Relaxed surfaces of LaAl3C3 (Pnma)

Miller indices refer to the conventional cell with roughly a = 18.0 Å, b = 3.5 Å, c = 6.0 Å. A slab's termination, or an adsorbate's site, needn't be the most stable one. Unless it was free, the lattice is the bulk crystal's, which may come from another functional.

A (100) slab (12 Al, 12 C and 4 La atoms), relaxed in r2SCAN:
28
Lattice="3.4867 0 0 0 6.02 0 0 0 33.5162" pbc="T T F"
La 0.872 1.533 8.202
C 0.872 3.414 9.607
C 2.615 0.545 9.659
Al 0.872 5.315 10.196
Al 2.615 2.722 10.355
Al 2.615 0.519 11.982
C 0.872 5.525 12.225
C 2.615 2.502 12.303
Al 0.872 3.509 12.527
Al 0.872 5.594 14.24
Al 2.615 2.437 14.272
C 0.872 3.517 14.809
C 2.615 0.503 15.084
La 2.615 4.485 16.703
La 0.872 1.535 16.814
C 0.872 5.517 18.432
C 2.615 2.503 18.707
Al 0.872 3.583 19.244
Al 2.615 0.426 19.276
Al 2.615 2.511 20.989
C 0.872 3.518 21.214
C 2.615 0.495 21.291
Al 0.872 5.501 21.535
Al 0.872 3.298 23.161
Al 2.615 0.705 23.32
C 2.615 2.606 23.909
C 0.872 5.475 23.857
La 2.615 4.487 25.314

A (001) slab (24 Al, 24 C and 8 La atoms), relaxed in r2SCAN:
56
Lattice="3.4867 0 0 0 17.9712 0 0 0 28.8235" pbc="T T F"
C 0.872 4.415 8.158
Al 0.872 6.341 8.218
Al 0.872 2.537 8.363
C 2.615 7.019 8.92
C 2.615 1.57 8.962
Al 2.615 4.648 9.035
La 0.872 17.723 9.61
La 0.872 9.131 9.696
Al 2.615 2.461 10.897
C 2.615 10.564 10.905
C 2.615 4.491 11.029
Al 2.615 6.532 11
C 2.615 16.032 11.007
Al 2.615 13.982 11.098
Al 0.872 11.455 11.78
C 0.872 13.492 11.841
C 0.872 1.852 11.858
C 0.872 7.341 11.872
Al 0.872 4.284 11.958
Al 0.872 15.564 12.078
La 2.615 0.094 12.845
La 2.615 9.047 12.91
Al 0.872 6.499 13.823
C 0.872 10.994 13.925
Al 0.872 13.16 13.906
Al 0.872 2.486 14.005
C 0.872 4.473 13.956
C 0.872 16.299 13.955
Al 2.615 15.485 14.818
C 2.615 1.673 14.868
Al 2.615 4.811 14.917
C 2.615 6.977 14.899
C 2.615 13.498 14.867
Al 2.615 11.472 15.001
La 0.872 8.924 15.914
La 0.872 17.877 15.979
Al 2.615 2.407 16.745
Al 2.615 13.687 16.865
C 2.615 4.479 16.983
Al 2.615 6.516 17.043
C 2.615 10.63 16.951
C 2.615 16.119 16.966
Al 0.872 3.989 17.725
C 0.872 1.939 17.817
Al 0.872 11.439 17.824
C 0.872 13.48 17.795
C 0.872 7.408 17.918
Al 0.872 15.51 17.927
La 2.615 8.84 19.128
La 2.615 0.248 19.213
Al 0.872 13.323 19.788
C 0.872 10.952 19.904
C 0.872 16.401 19.862
Al 2.615 15.434 20.46
Al 2.615 11.63 20.606
C 2.615 13.556 20.666

A (111) slab (48 Al, 48 C and 16 La atoms), relaxed in r2SCAN:
112
Lattice="6.9568 0 0 1.7475 18.2227 0 0 0 27.7787" pbc="T T F"
La 7.814 9.694 7.839
Al 2.651 2.02 8.237
Al 5.992 2.035 8.249
C 2.586 3.917 8.377
C 6.061 3.929 8.383
C 4.324 0.988 8.711
C 0.842 1.218 8.777
Al 2.523 5.771 8.787
Al 6.116 5.788 8.797
La 7.807 17.321 9.129
Al 0.845 3.598 9.221
La 4.335 17.276 9.17
Al 4.323 4.021 9.315
C 2.463 10.229 9.327
C 6.162 10.536 9.407
C 0.842 6.701 9.473
C 4.325 6.266 9.634
Al 6.126 12.452 9.914
Al 2.608 13.365 10.042
Al 4.202 10.779 10.21
C 2.6 15.383 10.186
C 6.09 15.777 10.221
Al 7.954 10.797 10.596
La 2.671 8.115 10.704
La 6.024 8.258 10.713
C 4.358 12.772 10.673
Al 4.268 1.496 10.822
C 7.838 12.793 10.753
Al 0.892 1.473 10.861
Al 7.677 14.764 11.044
Al 4.492 14.747 11.115
C 0.84 3.486 11.223
C 4.313 3.458 11.244
Al 0.778 5.46 11.548
C 2.573 0.526 11.619
Al 4.385 5.451 11.578
C 6.069 0.782 11.682
Al 6.058 3.076 12.119
Al 2.574 3.577 12.216
C 7.82 9.584 12.236
C 4.327 9.896 12.186
La 2.566 16.928 12.332
La 6.105 17.1 12.421
C 2.572 5.859 12.565
C 6.064 6.133 12.594
Al 4.347 12.077 12.619
Al 7.826 12.727 12.799
C 7.803 14.863 13.128
C 4.346 15.164 13.163
Al 2.534 10.237 13.268
Al 6.145 10.228 13.342
C 2.618 12.227 13.636
C 6.072 12.218 13.643
Al 2.474 1.038 13.75
Al 6.156 1.018 13.827
La 0.875 7.566 13.875
La 4.301 7.66 13.903
Al 2.702 14.187 14.028
Al 5.977 14.208 13.952
C 2.559 2.999 14.142
C 6.061 3.007 14.136
Al 5.988 4.998 14.437
Al 2.642 4.989 14.51
C 0.83 0.062 14.615
C 4.33 0.363 14.651
Al 4.307 2.498 14.979
Al 0.83 3.149 15.16
C 6.069 9.093 15.184
C 2.604 9.367 15.214
La 7.775 16.348 15.358
La 4.358 16.52 15.446
C 4.313 5.641 15.543
C 0.849 5.329 15.592
Al 2.602 11.648 15.563
Al 6.075 12.149 15.659
C 6.064 14.443 16.097
Al 4.398 9.765 16.231
Al 7.748 9.774 16.2
C 2.603 14.699 16.16
C 7.82 11.767 16.534
C 4.336 11.739 16.556
Al 0.684 0.479 16.664
Al 4.456 0.461 16.735
Al 4.285 13.752 16.917
C 4.295 2.433 17.026
Al 7.865 13.729 16.956
C 0.818 2.453 17.106
La 6.109 6.967 17.065
La 2.505 7.111 17.075
Al 4.179 4.429 17.183
Al 0.974 4.446 17.569
C 7.79 17.671 17.558
C 4.324 18.065 17.593
Al 2.568 1.861 17.737
Al 6.007 2.774 17.865
C 7.808 8.959 18.145
C 4.335 8.525 18.305
C 5.971 4.69 18.372
C 2.713 4.996 18.452
Al 7.81 11.205 18.464
Al 4.331 11.627 18.558
La 6.074 16.127 18.65
La 2.589 16.172 18.609
Al 6.017 9.437 18.981
Al 2.654 9.454 18.992
C 4.334 14.008 19.002
C 7.809 14.237 19.067
C 2.59 11.308 19.402
C 6.072 11.297 19.396
Al 2.526 13.206 19.542
Al 6.141 13.19 19.53
La 4.319 5.531 19.939
